Relaxed structures from a DFT study of Ir on Ru's site at the prismatic ⟨a⟩ edge dislocation in Ru (P63/mmc)

They can include metastable forms and reference structures, such as a clean host or a free molecule. Learned potentials proposed many of the starting structures, and made any amorphous part.

The defect in the dipole's cell (IrRu647), relaxed in PBEsol with the first 430 atoms held:
648
Lattice="36.5623 0 0 1.2785 27.9945 0 0 0 8.4954" pbc="T T T"
Ru 24.765 1.202 0.001
Ru 27.54 1.221 0.001
Ru 21.99 1.262 0.001
Ru 30.333 1.317 0.001
Ru 19.19 1.385 0.001
Ru 33.139 1.44 0.001
Ru 16.396 1.511 0.001
Ru 13.59 1.647 0.001
Ru 35.95 1.571 0.001
Ru 10.767 1.772 0.001
Ru 26.142 3.534 0.001
Ru 20.654 3.629 0.001
Ru 23.401 3.554 0.001
Ru 28.887 3.576 0.001
Ru 17.89 3.741 0.001
Ru 31.65 3.666 0.001
Ru 34.426 3.784 0.001
Ru 0.657 3.914 0.001
Ru 15.121 3.865 0.001
Ru 12.313 3.998 0.001
Ru 3.474 4.056 0.001
Ru 9.509 4.143 0.001
Ru 6.395 4.243 0.001
Ru 22.066 5.915 0.001
Ru 24.777 5.869 0.001
Ru 27.488 5.876 0.001
Ru 30.207 5.932 0.001
Ru 19.352 6 0.001
Ru 32.933 6.026 0.001
Ru 16.627 6.112 0.001
Ru 35.669 6.143 0.001
Ru 13.882 6.231 0.001
Ru 1.887 6.271 0.001
Ru 4.671 6.44 0
Ru 8.126 6.424 0.002
Ru 11.076 6.373 0.001
Ru 23.445 8.224 0.001
Ru 26.122 8.202 0.002
Ru 28.802 8.229 0.001
Ru 20.774 8.295 0.001
Ru 31.477 8.304 0.001
Ru 18.115 8.397 0.001
Ru 34.137 8.417 0.001
Ru 15.479 8.521 0.001
Ru 36.764 8.554 0.001
Ru 2.775 8.739 0.001
Ru 12.884 8.674 0.001
Ru 5.314 8.927 0
Ru 10.343 8.872 0.001
Ru 7.816 8.973 0
Ru 24.787 10.545 0.002
Ru 27.44 10.544 0.001
Ru 22.142 10.601 0.001
Ru 30.089 10.6 0.002
Ru 19.509 10.702 0.001
Ru 32.725 10.705 0.001
Ru 16.89 10.828 0.001
Ru 35.343 10.842 0.001
Ru 1.378 11.002 0.001
Ru 14.286 10.968 0.001
Ru 11.699 11.111 0
Ru 23.478 12.915 0.002
Ru 26.106 12.871 0.002
Ru 28.738 12.902 0.002
Ru 20.863 13.015 0.002
Ru 31.356 13.002 0.001
Ru 18.256 13.143 0.001
Ru 33.964 13.14 0.001
Ru 15.657 13.281 0.001
Ru 24.801 15.219 0.002
Ru 27.408 15.195 0.002
Ru 22.201 15.318 0.001
Ru 30.01 15.296 0.002
Ru 32.605 15.429 0.001
Ru 19.609 15.453 0.001
Ru 17.01 15.596 0.001
Ru 26.113 17.502 0.002
Ru 23.556 17.621 0.002
Ru 28.656 17.57 0.002
Ru 31.23 17.734 0.002
Ru 20.979 17.776 0.001
Ru 18.384 17.911 0.001
Ru 24.909 19.923 0.001
Ru 22.401 20.035 0.002
Ru 27.337 19.977 0.003
Ru 29.827 19.96 0.001
Ru 19.825 20.2 0.001
Ru 32.367 20.16 0.001
Ru 17.189 20.329 0.001
Ru 24.338 22.386 0.001
Ru 27.632 22.355 0.001
Ru 30.596 22.431 0.001
Ru 21.509 22.469 0.001
Ru 18.721 22.591 0.001
Ru 26.011 24.479 0.002
Ru 28.972 24.601 0.001
Ru 23.066 24.681 0.001
Ru 20.261 24.809 0.001
Ru 31.834 24.757 0.001
Ru 17.467 24.945 0.001
Ru 24.633 26.893 0.001
Ru 27.444 26.863 0.001
Ru 21.782 27.03 0.001
Ru 30.282 26.962 0.001
Ru 33.114 27.098 0.001
Ru 18.981 27.157 0.001
Ru 16.175 27.292 0.001
Ru 26.152 0.435 2.125
Ru 23.372 0.461 2.125
Ru 28.958 0.516 2.125
Ru 20.559 0.578 2.125
Ru 31.766 0.639 2.125
Ru 17.763 0.703 2.125
Ru 14.957 0.839 2.125
Ru 34.579 0.771 2.125
Ru 12.157 0.965 2.125
Ru 22.014 2.82 2.125
Ru 24.768 2.768 2.125
Ru 27.522 2.782 2.125
Ru 19.245 2.928 2.125
Ru 30.288 2.863 2.125
Ru 16.472 3.05 2.125
Ru 33.07 2.978 2.125
Ru 35.86 3.106 2.125
Ru 2.108 3.243 2.125
Ru 13.678 3.187 2.125
Ru 10.872 3.315 2.124
Ru 4.968 3.399 2.125
Ru 7.934 3.515 2.124
Ru 23.413 5.112 2.125
Ru 26.134 5.093 2.125
Ru 28.861 5.13 2.125
Ru 20.689 5.183 2.125
Ru 31.595 5.213 2.125
Ru 17.957 5.288 2.125
Ru 34.339 5.323 2.125
Ru 0.541 5.446 2.125
Ru 15.217 5.404 2.125
Ru 12.43 5.527 2.125
Ru 3.346 5.568 2.125
Ru 6.318 5.638 2.125
Ru 9.603 5.611 2.124
Ru 24.779 7.427 2.125
Ru 27.469 7.432 2.125
Ru 22.092 7.472 2.125
Ru 30.161 7.484 2.125
Ru 19.414 7.556 2.125
Ru 32.845 7.577 2.125
Ru 16.748 7.666 2.125
Ru 35.508 7.695 2.125
Ru 1.57 7.84 2.125
Ru 14.112 7.795 2.125
Ru 4.108 8.04 2.125
Ru 6.596 8.019 2.122
Ru 11.534 7.96 2.124
Ru 9.025 8.075 2.125
Ru 23.453 9.779 2.125
Ru 26.115 9.755 2.125
Ru 28.778 9.782 2.125
Ru 20.803 9.855 2.125
Ru 31.433 9.858 2.125
Ru 18.169 9.961 2.125
Ru 34.069 9.974 2.125
Ru 15.552 10.085 2.125
Ru 36.681 10.11 2.125
Ru 12.957 10.219 2.124
Ru 2.706 10.267 2.124
Ru 10.38 10.374 2.124
Ru 24.786 12.099 2.125
Ru 27.429 12.095 2.126
Ru 22.152 12.162 2.125
Ru 30.068 12.155 2.125
Ru 19.533 12.269 2.125
Ru 32.691 12.267 2.125
Ru 16.926 12.399 2.125
Ru 35.298 12.409 2.125
Ru 14.328 12.541 2.125
Ru 26.103 14.41 2.126
Ru 28.726 14.444 2.126
Ru 23.483 14.462 2.125
Ru 20.877 14.573 2.125
Ru 31.336 14.554 2.125
Ru 18.28 14.714 2.125
Ru 33.936 14.703 2.125
Ru 15.679 14.852 2.125
Ru 27.396 16.73 2.126
Ru 24.816 16.764 2.125
Ru 29.973 16.85 2.126
Ru 22.238 16.884 2.125
Ru 19.65 17.027 2.125
Ru 32.559 16.998 2.125
Ru 17.046 17.167 2.125
Ru 26.119 19.024 2.126
Ru 23.592 19.123 2.125
Ru 28.622 19.073 2.126
Ru 21.052 19.321 2.125
Ru 31.161 19.262 2.125
Ru 18.457 19.474 2.125
Ru 22.864 21.622 2.125
Ru 25.816 21.575 2.124
Ru 29.276 21.558 2.126
Ru 32.054 21.729 2.125
Ru 20.056 21.765 2.125
Ru 17.312 21.883 2.125
Ru 27.551 23.753 2.124
Ru 24.431 23.853 2.125
Ru 30.466 23.945 2.125
Ru 21.627 23.997 2.125
Ru 18.818 24.131 2.125
Ru 26.044 26.086 2.125
Ru 23.173 26.223 2.125
Ru 28.871 26.155 2.125
Ru 20.35 26.348 2.125
Ru 31.738 26.294 2.125
Ru 17.544 26.485 2.125
Ru 24.765 1.202 4.249
Ru 27.54 1.221 4.249
Ru 21.99 1.262 4.249
Ru 30.333 1.317 4.249
Ru 19.19 1.385 4.249
Ru 33.139 1.44 4.249
Ru 16.396 1.511 4.249
Ru 13.59 1.647 4.249
Ru 35.95 1.571 4.249
Ru 10.767 1.772 4.249
Ru 26.142 3.534 4.249
Ru 20.654 3.629 4.249
Ru 23.401 3.554 4.249
Ru 28.887 3.576 4.249
Ru 17.89 3.741 4.249
Ru 31.65 3.666 4.249
Ru 34.426 3.784 4.249
Ru 0.657 3.914 4.249
Ru 15.121 3.864 4.249
Ru 12.313 3.998 4.249
Ru 3.474 4.056 4.248
Ru 9.509 4.143 4.249
Ru 6.395 4.243 4.249
Ru 22.066 5.915 4.249
Ru 24.777 5.869 4.249
Ru 27.488 5.876 4.249
Ru 30.207 5.932 4.249
Ru 19.352 6 4.249
Ru 32.933 6.026 4.249
Ru 16.627 6.112 4.249
Ru 35.669 6.143 4.249
Ru 13.882 6.231 4.248
Ru 1.887 6.271 4.248
Ru 4.671 6.439 4.248
Ru 8.126 6.424 4.25
Ru 11.076 6.373 4.249
Ru 23.445 8.224 4.249
Ru 26.122 8.202 4.249
Ru 28.802 8.229 4.249
Ru 20.774 8.295 4.249
Ru 31.477 8.304 4.249
Ru 18.115 8.397 4.249
Ru 34.137 8.417 4.249
Ru 15.479 8.521 4.249
Ru 36.764 8.554 4.249
Ru 2.775 8.739 4.248
Ru 12.884 8.674 4.248
Ru 5.314 8.927 4.248
Ru 10.343 8.872 4.249
Ru 7.816 8.973 4.247
Ru 24.787 10.545 4.249
Ru 27.44 10.544 4.249
Ru 22.142 10.601 4.249
Ru 30.089 10.6 4.249
Ru 19.509 10.702 4.249
Ru 32.725 10.705 4.249
Ru 16.89 10.828 4.249
Ru 35.343 10.842 4.249
Ru 1.378 11.002 4.248
Ru 14.286 10.968 4.249
Ru 11.699 11.111 4.248
Ru 23.478 12.915 4.249
Ru 26.106 12.871 4.249
Ru 28.738 12.902 4.249
Ru 20.863 13.015 4.249
Ru 31.356 13.002 4.249
Ru 18.256 13.143 4.249
Ru 33.964 13.14 4.249
Ru 15.657 13.281 4.249
Ru 24.801 15.219 4.25
Ru 27.408 15.195 4.249
Ru 22.201 15.318 4.249
Ru 30.01 15.296 4.249
Ru 32.605 15.429 4.249
Ru 19.609 15.453 4.249
Ru 17.01 15.596 4.249
Ru 26.113 17.502 4.25
Ru 23.556 17.621 4.249
Ru 28.656 17.57 4.25
Ru 31.23 17.734 4.249
Ru 20.979 17.776 4.249
Ru 18.384 17.911 4.249
Ru 24.909 19.923 4.249
Ru 22.401 20.035 4.249
Ru 29.827 19.96 4.249
Ru 19.825 20.2 4.249
Ru 32.367 20.16 4.249
Ru 17.189 20.329 4.249
Ru 24.338 22.386 4.249
Ru 27.632 22.355 4.248
Ru 30.596 22.431 4.249
Ru 21.509 22.469 4.249
Ru 18.721 22.591 4.249
Ru 26.011 24.479 4.25
Ru 28.972 24.601 4.249
Ru 23.066 24.681 4.249
Ru 20.261 24.809 4.249
Ru 31.834 24.757 4.249
Ru 17.467 24.945 4.249
Ru 24.633 26.893 4.249
Ru 27.444 26.863 4.249
Ru 21.782 27.03 4.249
Ru 30.282 26.962 4.249
Ru 33.114 27.098 4.249
Ru 18.981 27.157 4.249
Ru 16.175 27.292 4.249
Ru 27.337 19.977 4.251
Ru 26.152 0.435 6.373
Ru 23.372 0.461 6.373
Ru 28.958 0.516 6.373
Ru 20.559 0.578 6.373
Ru 31.766 0.639 6.373
Ru 17.763 0.703 6.373
Ru 14.957 0.839 6.372
Ru 34.579 0.771 6.373
Ru 12.157 0.965 6.373
Ru 22.014 2.82 6.373
Ru 24.768 2.768 6.373
Ru 27.522 2.782 6.373
Ru 19.245 2.928 6.373
Ru 30.288 2.863 6.373
Ru 16.472 3.05 6.373
Ru 33.07 2.978 6.373
Ru 35.86 3.106 6.372
Ru 2.108 3.243 6.372
Ru 13.678 3.187 6.373
Ru 10.872 3.315 6.372
Ru 4.968 3.399 6.372
Ru 7.934 3.515 6.372
Ru 23.413 5.112 6.373
Ru 26.134 5.093 6.373
Ru 28.861 5.13 6.373
Ru 20.689 5.183 6.373
Ru 31.595 5.213 6.373
Ru 17.957 5.288 6.373
Ru 34.339 5.323 6.372
Ru 0.541 5.446 6.372
Ru 15.217 5.404 6.373
Ru 12.43 5.527 6.373
Ru 3.346 5.568 6.373
Ru 6.318 5.638 6.373
Ru 9.602 5.611 6.372
Ru 24.779 7.427 6.373
Ru 27.469 7.432 6.373
Ru 22.092 7.472 6.373
Ru 30.161 7.484 6.373
Ru 19.414 7.556 6.373
Ru 32.845 7.577 6.372
Ru 16.748 7.666 6.373
Ru 35.508 7.695 6.373
Ru 1.57 7.84 6.373
Ru 14.112 7.795 6.372
Ru 4.108 8.04 6.372
Ru 6.596 8.019 6.37
Ru 11.534 7.96 6.372
Ru 9.025 8.075 6.372
Ru 23.453 9.779 6.373
Ru 26.115 9.755 6.373
Ru 28.778 9.782 6.373
Ru 20.803 9.855 6.373
Ru 31.433 9.858 6.373
Ru 18.169 9.961 6.373
Ru 34.069 9.974 6.373
Ru 15.552 10.085 6.372
Ru 36.681 10.11 6.372
Ru 12.957 10.219 6.372
Ru 2.706 10.267 6.372
Ru 10.38 10.374 6.372
Ru 24.786 12.099 6.373
Ru 27.429 12.095 6.373
Ru 22.152 12.162 6.373
Ru 30.068 12.155 6.373
Ru 19.533 12.269 6.373
Ru 32.691 12.267 6.373
Ru 16.926 12.399 6.372
Ru 35.298 12.409 6.372
Ru 14.328 12.541 6.372
Ru 26.103 14.41 6.373
Ru 28.726 14.444 6.373
Ru 23.483 14.462 6.373
Ru 20.877 14.573 6.373
Ru 31.336 14.554 6.373
Ru 18.28 14.714 6.372
Ru 33.936 14.703 6.373
Ru 15.679 14.852 6.372
Ru 27.396 16.73 6.373
Ru 24.816 16.764 6.373
Ru 29.973 16.85 6.373
Ru 22.238 16.884 6.373
Ru 19.65 17.027 6.373
Ru 32.559 16.998 6.373
Ru 17.046 17.167 6.372
Ru 26.119 19.024 6.374
Ru 23.592 19.123 6.373
Ru 28.622 19.073 6.373
Ru 21.052 19.321 6.373
Ru 31.161 19.262 6.373
Ru 18.457 19.474 6.373
Ru 22.864 21.622 6.372
Ru 25.816 21.575 6.371
Ru 29.276 21.558 6.373
Ru 32.054 21.729 6.372
Ru 20.056 21.765 6.373
Ru 17.312 21.883 6.372
Ru 27.551 23.753 6.372
Ru 24.431 23.853 6.372
Ru 30.466 23.945 6.373
Ru 21.627 23.997 6.372
Ru 18.818 24.131 6.372
Ru 26.044 26.086 6.373
Ru 23.173 26.223 6.373
Ru 28.871 26.155 6.373
Ru 20.35 26.348 6.372
Ru 31.738 26.294 6.373
Ru 17.544 26.485 6.372
Ru 2.203 1.706 0.001
Ru 5.069 1.844 0.001
Ru 7.897 1.91 0.001
Ru 3.964 11.149 0
Ru 9.12 11.231 0.001
Ru 6.54 11.268 0
Ru 36.562 13.296 0.001
Ru 2.6 13.445 0.001
Ru 13.059 13.422 0.001
Ru 10.454 13.533 0.001
Ru 5.21 13.553 0.001
Ru 7.834 13.586 0.001
Ru 35.2 15.59 0.001
Ru 1.245 15.731 0.001
Ru 14.403 15.726 0.001
Ru 3.867 15.842 0.002
Ru 11.785 15.832 0.001
Ru 6.507 15.901 0.001
Ru 9.151 15.896 0.001
Ru 33.817 17.889 0.001
Ru 15.768 18.034 0.001
Ru 36.429 18.024 0.002
Ru 2.502 18.139 0.002
Ru 13.134 18.14 0.001
Ru 5.156 18.213 0.002
Ru 7.824 18.239 0.002
Ru 10.484 18.215 0.002
Ru 34.991 20.304 0.002
Ru 1.091 20.421 0.002
Ru 14.524 20.439 0.001
Ru 3.774 20.511 0.002
Ru 11.845 20.522 0.002
Ru 6.467 20.565 0.002
Ru 9.16 20.567 0.002
Ru 33.398 22.553 0.002
Ru 15.982 22.707 0.001
Ru 36.161 22.676 0.002
Ru 2.342 22.786 0.002
Ru 13.25 22.812 0.002
Ru 5.076 22.87 0.003
Ru 7.803 22.906 0.002
Ru 10.526 22.883 0.002
Ru 34.642 24.893 0.002
Ru 37.431 25.021 0.002
Ru 3.651 25.136 0.002
Ru 14.694 25.067 0.001
Ru 6.416 25.216 0.002
Ru 9.17 25.229 0.002
Ru 11.925 25.175 0.002
Ru 35.923 27.229 0.001
Ru 2.173 27.36 0.002
Ru 13.38 27.417 0.001
Ru 4.981 27.483 0.002
Ru 10.568 27.534 0.001
Ru 7.787 27.562 0.001
Ru 0.827 0.903 2.125
Ru 3.659 1.037 2.125
Ru 6.496 1.134 2.125
Ru 9.308 1.103 2.125
Ru 5.28 10.429 2.124
Ru 7.823 10.495 2.124
Ru 1.331 12.57 2.125
Ru 3.926 12.703 2.125
Ru 11.736 12.677 2.124
Ru 6.529 12.802 2.125
Ru 9.136 12.776 2.125
Ru 36.534 14.859 2.125
Ru 2.579 14.995 2.125
Ru 13.073 14.98 2.125
Ru 5.198 15.095 2.124
Ru 7.83 15.125 2.125
Ru 10.458 15.079 2.125
Ru 35.155 17.157 2.125
Ru 1.21 17.293 2.126
Ru 14.428 17.293 2.125
Ru 3.847 17.397 2.125
Ru 6.496 17.449 2.123
Ru 9.149 17.449 2.124
Ru 11.795 17.394 2.125
Ru 33.734 19.445 2.125
Ru 15.822 19.598 2.125
Ru 36.361 19.582 2.126
Ru 2.459 19.694 2.125
Ru 13.164 19.7 2.126
Ru 5.13 19.765 2.119
Ru 7.819 19.791 2.118
Ru 10.493 19.771 2.125
Ru 34.832 21.856 2.126
Ru 1.005 21.972 2.126
Ru 14.586 21.995 2.125
Ru 3.727 22.067 2.124
Ru 6.449 22.127 2.118
Ru 9.163 22.128 2.124
Ru 11.873 22.08 2.125
Ru 33.283 24.086 2.125
Ru 36.075 24.215 2.126
Ru 2.288 24.332 2.126
Ru 16.049 24.254 2.125
Ru 5.049 24.423 2.125
Ru 10.538 24.442 2.126
Ru 13.285 24.366 2.125
Ru 7.797 24.464 2.126
Ru 34.552 26.429 2.125
Ru 14.749 26.61 2.125
Ru 37.362 26.559 2.126
Ru 3.605 26.682 2.126
Ru 11.95 26.733 2.126
Ru 6.399 26.777 2.126
Ru 9.174 26.794 2.126
Ru 2.203 1.706 4.249
Ru 5.069 1.844 4.249
Ru 7.897 1.909 4.249
Ru 3.964 11.149 4.248
Ru 9.12 11.231 4.248
Ru 6.541 11.268 4.248
Ru 36.562 13.296 4.249
Ru 2.599 13.444 4.249
Ru 13.059 13.422 4.248
Ru 10.454 13.532 4.249
Ru 5.21 13.554 4.248
Ru 7.834 13.587 4.248
Ru 35.2 15.59 4.249
Ru 1.245 15.731 4.249
Ru 14.403 15.726 4.249
Ru 3.869 15.844 4.249
Ru 11.784 15.832 4.249
Ru 6.507 15.9 4.249
Ru 9.15 15.898 4.249
Ru 33.817 17.889 4.249
Ru 15.768 18.034 4.249
Ru 36.429 18.024 4.249
Ru 2.503 18.139 4.25
Ru 13.134 18.14 4.249
Ru 5.155 18.21 4.25
Ru 7.825 18.236 4.249
Ru 10.484 18.216 4.249
Ru 34.99 20.304 4.249
Ru 1.093 20.421 4.25
Ru 14.525 20.439 4.249
Ru 11.843 20.523 4.249
Ir 6.467 20.565 4.25
Ru 9.163 20.567 4.25
Ru 33.398 22.553 4.249
Ru 15.982 22.707 4.249
Ru 36.162 22.676 4.25
Ru 13.25 22.812 4.249
Ru 10.526 22.883 4.25
Ru 34.642 24.893 4.249
Ru 37.431 25.021 4.249
Ru 3.652 25.134 4.25
Ru 14.694 25.067 4.249
Ru 6.416 25.215 4.25
Ru 9.169 25.227 4.25
Ru 11.925 25.175 4.249
Ru 35.923 27.229 4.249
Ru 2.172 27.361 4.249
Ru 13.379 27.417 4.249
Ru 4.981 27.483 4.249
Ru 10.569 27.534 4.249
Ru 7.786 27.562 4.249
Ru 3.77 20.512 4.25
Ru 2.342 22.786 4.25
Ru 5.074 22.872 4.25
Ru 7.806 22.909 4.25
Ru 0.827 0.903 6.373
Ru 3.659 1.037 6.373
Ru 6.496 1.134 6.373
Ru 9.308 1.103 6.373
Ru 5.28 10.429 6.372
Ru 7.823 10.495 6.372
Ru 1.331 12.57 6.373
Ru 3.926 12.703 6.372
Ru 11.736 12.677 6.372
Ru 6.529 12.802 6.372
Ru 9.136 12.776 6.372
Ru 36.534 14.859 6.373
Ru 2.579 14.995 6.373
Ru 13.073 14.98 6.372
Ru 5.198 15.095 6.373
Ru 7.83 15.124 6.373
Ru 10.458 15.079 6.372
Ru 35.155 17.157 6.373
Ru 1.21 17.293 6.373
Ru 14.428 17.293 6.373
Ru 3.847 17.397 6.374
Ru 6.496 17.448 6.376
Ru 9.149 17.449 6.373
Ru 11.796 17.393 6.373
Ru 33.734 19.445 6.373
Ru 15.822 19.598 6.373
Ru 36.361 19.582 6.373
Ru 2.459 19.694 6.374
Ru 13.164 19.7 6.373
Ru 5.131 19.764 6.382
Ru 7.819 19.79 6.381
Ru 10.493 19.771 6.374
Ru 34.832 21.856 6.373
Ru 1.005 21.972 6.374
Ru 14.586 21.995 6.373
Ru 3.727 22.066 6.377
Ru 6.449 22.125 6.382
Ru 9.163 22.127 6.377
Ru 11.873 22.08 6.373
Ru 33.283 24.086 6.373
Ru 36.075 24.215 6.373
Ru 2.288 24.332 6.373
Ru 16.049 24.254 6.373
Ru 5.05 24.422 6.374
Ru 10.538 24.442 6.373
Ru 13.285 24.366 6.373
Ru 7.797 24.463 6.375
Ru 34.553 26.429 6.373
Ru 14.749 26.61 6.373
Ru 37.362 26.559 6.373
Ru 3.605 26.682 6.373
Ru 11.95 26.733 6.373
Ru 6.399 26.777 6.373
Ru 9.174 26.794 6.373

The defect in the perfect supercell (IrRu255), relaxed in PBEsol with the first 38 atoms held:
256
Lattice="21.528 0 0 10.764 18.6438 0 0 0 8.4954" pbc="T T T"
Ru 10.762 1.553 0
Ru 10.762 6.214 0
Ru 9.417 8.544 0
Ru 12.108 8.544 0
Ru 16.144 10.874 0
Ru 26.908 10.874 0
Ru 20.181 13.205 0
Ru 22.872 13.205 0
Ru 21.526 15.535 0
Ru 10.766 3.108 2.124
Ru 10.766 7.769 2.124
Ru 6.729 10.1 2.124
Ru 14.802 10.1 2.124
Ru 18.839 12.43 2.124
Ru 21.53 12.43 2.124
Ru 24.221 12.43 2.124
Ru 20.184 14.761 2.124
Ru 22.875 14.761 2.124
Ru 21.53 17.091 2.124
Ru 10.762 1.553 4.248
Ru 10.762 6.214 4.248
Ru 9.417 8.544 4.248
Ru 12.108 8.544 4.248
Ru 16.144 10.874 4.248
Ru 26.908 10.874 4.248
Ru 20.181 13.205 4.248
Ru 22.872 13.205 4.248
Ru 21.526 15.535 4.248
Ru 10.766 3.108 6.372
Ru 10.766 7.769 6.372
Ru 6.729 10.1 6.372
Ru 14.802 10.1 6.372
Ru 18.839 12.43 6.372
Ru 21.53 12.43 6.372
Ru 24.221 12.43 6.372
Ru 20.184 14.761 6.372
Ru 22.875 14.761 6.372
Ru 21.53 17.091 6.372
Ru 2.694 1.552 0.002
Ru 5.378 1.553 0.001
Ru 8.072 1.553 0.001
Ru 13.451 1.552 0.001
Ru 16.145 1.552 0.002
Ru 18.829 1.552 0.003
Ir 21.526 1.553 0.003
Ru 4.035 3.884 0.001
Ru 6.726 3.883 0.001
Ru 9.416 3.883 0
Ru 12.107 3.883 0.001
Ru 14.798 3.883 0.001
Ru 17.488 3.883 0.002
Ru 20.177 3.888 0.002
Ru 22.873 3.889 0.002
Ru 5.38 6.214 0.001
Ru 8.071 6.214 0.001
Ru 13.453 6.213 0.001
Ru 16.143 6.214 0.001
Ru 18.835 6.212 0.002
Ru 21.525 6.214 0.001
Ru 24.216 6.212 0.001
Ru 6.726 8.544 0
Ru 14.798 8.544 0.001
Ru 17.489 8.545 0.001
Ru 20.18 8.544 0.001
Ru 22.871 8.544 0.001
Ru 25.563 8.545 0.001
Ru 8.071 10.874 0.001
Ru 10.762 10.874 0.001
Ru 13.453 10.874 0.001
Ru 18.835 10.874 0.001
Ru 21.526 10.874 0.001
Ru 24.217 10.874 0
Ru 9.416 13.205 0.001
Ru 12.108 13.205 0.001
Ru 14.799 13.204 0.001
Ru 17.489 13.205 0.001
Ru 25.563 13.205 0.001
Ru 28.253 13.204 0.001
Ru 10.761 15.534 0.002
Ru 13.452 15.537 0.002
Ru 16.144 15.535 0.001
Ru 18.835 15.535 0.001
Ru 24.217 15.535 0.001
Ru 26.907 15.535 0.001
Ru 29.6 15.537 0.002
Ru 12.111 17.861 0.002
Ru 14.798 17.866 0.002
Ru 17.49 17.866 0.001
Ru 20.18 17.866 0
Ru 22.871 17.866 0.001
Ru 25.562 17.866 0.001
Ru 28.252 17.865 0.002
Ru 30.94 17.861 0.003
Ru 1.352 0.775 2.134
Ru 4.039 0.778 2.126
Ru 6.73 0.778 2.124
Ru 9.421 0.778 2.124
Ru 12.111 0.778 2.125
Ru 14.802 0.778 2.125
Ru 17.491 0.778 2.127
Ru 20.179 0.775 2.134
Ru 2.696 3.111 2.128
Ru 5.384 3.109 2.125
Ru 8.075 3.108 2.124
Ru 13.456 3.108 2.125
Ru 16.147 3.108 2.126
Ru 18.835 3.11 2.13
Ru 21.529 3.114 2.134
Ru 4.039 5.44 2.126
Ru 6.73 5.439 2.124
Ru 9.421 5.439 2.124
Ru 12.111 5.439 2.124
Ru 14.802 5.439 2.125
Ru 17.493 5.439 2.126
Ru 20.183 5.44 2.127
Ru 22.876 5.44 2.126
Ru 5.384 7.77 2.124
Ru 8.075 7.769 2.124
Ru 13.457 7.769 2.124
Ru 16.148 7.77 2.125
Ru 18.838 7.769 2.125
Ru 21.53 7.77 2.125
Ru 24.221 7.77 2.125
Ru 9.421 10.1 2.124
Ru 12.111 10.1 2.124
Ru 17.493 10.1 2.125
Ru 20.184 10.1 2.125
Ru 22.875 10.1 2.125
Ru 25.566 10.1 2.124
Ru 8.075 12.43 2.125
Ru 10.766 12.43 2.125
Ru 13.457 12.43 2.125
Ru 16.148 12.43 2.124
Ru 26.912 12.43 2.124
Ru 9.42 14.76 2.126
Ru 12.111 14.76 2.125
Ru 14.802 14.76 2.125
Ru 17.493 14.761 2.124
Ru 25.566 14.761 2.125
Ru 28.257 14.76 2.125
Ru 10.765 17.087 2.129
Ru 13.457 17.09 2.127
Ru 16.148 17.091 2.125
Ru 18.839 17.091 2.124
Ru 24.221 17.091 2.125
Ru 26.911 17.09 2.125
Ru 29.602 17.09 2.126
Ru 2.691 1.551 4.25
Ru 5.38 1.553 4.249
Ru 8.071 1.553 4.248
Ru 13.452 1.552 4.249
Ru 16.143 1.552 4.25
Ru 18.832 1.551 4.249
Ru 4.035 3.884 4.249
Ru 6.726 3.883 4.249
Ru 9.416 3.883 4.248
Ru 12.107 3.883 4.248
Ru 14.797 3.883 4.249
Ru 20.18 3.885 4.249
Ru 5.38 6.214 4.249
Ru 8.071 6.214 4.248
Ru 13.453 6.213 4.248
Ru 16.143 6.214 4.249
Ru 18.834 6.214 4.25
Ru 21.526 6.215 4.249
Ru 24.217 6.214 4.249
Ru 6.726 8.544 4.248
Ru 14.798 8.544 4.248
Ru 17.489 8.544 4.248
Ru 20.18 8.544 4.249
Ru 22.872 8.544 4.248
Ru 25.563 8.544 4.248
Ru 8.071 10.874 4.248
Ru 10.762 10.874 4.248
Ru 13.453 10.874 4.248
Ru 18.835 10.874 4.248
Ru 21.526 10.874 4.248
Ru 24.217 10.874 4.248
Ru 9.416 13.204 4.249
Ru 12.108 13.204 4.249
Ru 14.799 13.204 4.248
Ru 17.49 13.205 4.248
Ru 25.562 13.205 4.248
Ru 28.253 13.204 4.249
Ru 10.762 15.535 4.25
Ru 13.453 15.535 4.249
Ru 16.144 15.535 4.249
Ru 18.835 15.535 4.248
Ru 24.217 15.535 4.248
Ru 26.907 15.535 4.249
Ru 29.598 15.535 4.249
Ru 12.11 17.864 4.25
Ru 14.799 17.865 4.249
Ru 17.49 17.866 4.249
Ru 20.18 17.866 4.248
Ru 22.871 17.866 4.248
Ru 25.562 17.866 4.249
Ru 28.252 17.865 4.249
Ru 21.526 1.553 4.251
Ru 17.488 3.883 4.25
Ru 22.871 3.886 4.25
Ru 30.942 17.864 4.25
Ru 1.352 0.775 6.366
Ru 4.04 0.778 6.372
Ru 6.73 0.778 6.373
Ru 9.421 0.778 6.372
Ru 12.111 0.778 6.372
Ru 14.802 0.778 6.373
Ru 17.492 0.778 6.374
Ru 20.179 0.775 6.366
Ru 2.696 3.111 6.371
Ru 5.384 3.109 6.373
Ru 8.075 3.108 6.372
Ru 13.456 3.108 6.373
Ru 16.147 3.108 6.373
Ru 18.835 3.11 6.372
Ru 21.529 3.114 6.366
Ru 4.039 5.44 6.373
Ru 6.73 5.439 6.372
Ru 9.421 5.439 6.372
Ru 12.111 5.439 6.372
Ru 14.802 5.439 6.373
Ru 17.492 5.439 6.373
Ru 20.183 5.44 6.374
Ru 22.876 5.441 6.372
Ru 5.384 7.77 6.372
Ru 8.075 7.77 6.372
Ru 13.457 7.769 6.372
Ru 16.148 7.77 6.373
Ru 18.838 7.769 6.373
Ru 21.53 7.77 6.373
Ru 24.221 7.77 6.373
Ru 9.421 10.1 6.372
Ru 12.111 10.1 6.372
Ru 17.493 10.1 6.372
Ru 20.184 10.1 6.372
Ru 22.875 10.1 6.372
Ru 25.566 10.1 6.372
Ru 8.075 12.43 6.373
Ru 10.766 12.43 6.373
Ru 13.457 12.43 6.373
Ru 16.148 12.43 6.372
Ru 26.912 12.43 6.372
Ru 9.42 14.76 6.373
Ru 12.111 14.76 6.373
Ru 14.802 14.76 6.373
Ru 17.493 14.76 6.372
Ru 25.566 14.761 6.372
Ru 28.257 14.76 6.373
Ru 10.765 17.088 6.372
Ru 13.457 17.09 6.373
Ru 16.148 17.091 6.373
Ru 18.839 17.091 6.372
Ru 24.221 17.091 6.372
Ru 26.911 17.09 6.373
Ru 29.602 17.09 6.373
